Crystal record: CdGeTeO6 (P-31m)

This crystal was built from CaGeTeO6 (P312; itself a constructed crystal) by replacing Ca by Cd, then rearranging the Ge and Te atoms into a pattern of space group P-31m.

Method
Structure relaxed by r2SCAN in the program VASP. Relaxed separately: the machine-learned potential MACE-MPA-0.

Computing times, on virtual CPUs of a shared Intel Xeon server
Method | k-points | One run
r2SCAN (VASP) | 8×8×4 | not given
r2SCAN (GPAW) | 8×8×4 | 35 min on 8 CPUs
rSCAN (VASP) | 8×8×4 | not given
MS0 (VASP) | 8×8×4 | not given
HSE06 (VASP) | 4×4×2 | not given
MACE-MPA-0 | n/a | under 1 s on 1 CPU
One run is the wall time to compute the 18-atom cell from scratch, at fixed geometry with those k-points, plus any analysis of its bands, orbitals and charges, which differs between methods.

The density of states is a broadened average over interpolated bands, and can be 20% or more from the value at the Fermi level itself.

Properties
Method | Formation energy (eV/atom) | Volume per atom (Å³) | Bulk modulus (GPa) | Density of states within 0.4 eV of E_F (states/eV per atom)
r2SCAN | −1.262 | 12.68 | n/a | 0.56
MACE-MPA-0 | −1.283 | 13.56 | 52 | n/a

It has no band gap in r2SCAN, and the states at the Fermi level are mainly O p.

Stability
At 0 K, MACE-MPA-0 finds no imaginary vibration in a supercell of 72 atoms. In r2SCAN another ordering, of space group P-31c, lies 233 meV/atom lower.

Structure
data_CdGeTeO6
_symmetry_space_group_name_H-M 'P-31m'
_symmetry_Int_Tables_number 162
_cell_length_a 5.173
_cell_length_b 5.173
_cell_length_c 9.849
_cell_angle_alpha 90
_cell_angle_beta 90
_cell_angle_gamma 120
loop_
_atom_site_label
_atom_site_fract_x
_atom_site_fract_y
_atom_site_fract_z
O1 0 0.3895 0.1069
O2 0 0.3709 0.6081
Cd1 0 0 0.1779
Ge1 0.3333 0.6667 0
Te1 0.3333 0.6667 0.5